Relaxed crystal structures

Mn2O3 (Cmcm), relaxed in r2SCAN:
{"group": "Cmcm", "cell": {"a": 2.829, "b": 9.435, "c": 7.007}, "sites": [["Mn", "4c", 0, 0.254, 0.25], ["Mn", "4a", 0, 0, 0], ["O", "4c", 0, 0.9172, 0.25], ["O", "8f", 0, 0.6301, 0.4393]]}

Mn2O3 (C2/c), relaxed in r2SCAN:
{"group": "C2/c", "cell": {"a": 8.259, "b": 5.366, "c": 5.371, "beta": 120.93}, "sites": [["Mn", "8f", 0.094, 0.2449, 0.0459], ["O", "4e", 0, 0.4104, 0.25], ["O", "8f", 0.1547, 0.1203, 0.7567]]}

PbMn3O6 (R3), relaxed in r2SCAN:
{"group": "R3", "cell": {"a": 5.141, "c": 14.904}, "sites": [["Pb", "3a", 0, 0, 0.3526], ["Mn", "3a", 0, 0, 0.6111], ["Mn", "3a", 0, 0, 0.1392], ["Mn", "3a", 0, 0, 0.8156], ["O", "9b", 0.327, 0.0109, 0.211], ["O", "9b", 0.6783, 0.9063, 0.7354]]}

Mn3O4 (Pbam), relaxed in r2SCAN:
{"group": "Pbam", "cell": {"a": 5.165, "b": 9.358, "c": 2.905}, "sites": [["Mn", "2a", 0, 0, 0], ["Mn", "4h", 0.0586, 0.3245, 0.5], ["O", "4h", 0.2345, 0.0413, 0.5], ["O", "4g", 0.3659, 0.3101, 0]]}

Mn5O8 (R-3m), relaxed in PBE+U:
{"group": "R-3m", "cell": {"a": 5.825, "c": 14.875}, "sites": [["Mn", "9e", 0.5, 0, 0], ["Mn", "6c", 0, 0, 0.1467], ["O", "18h", 0.8198, 0.1802, 0.0729], ["O", "6c", 0, 0, 0.3983]]}
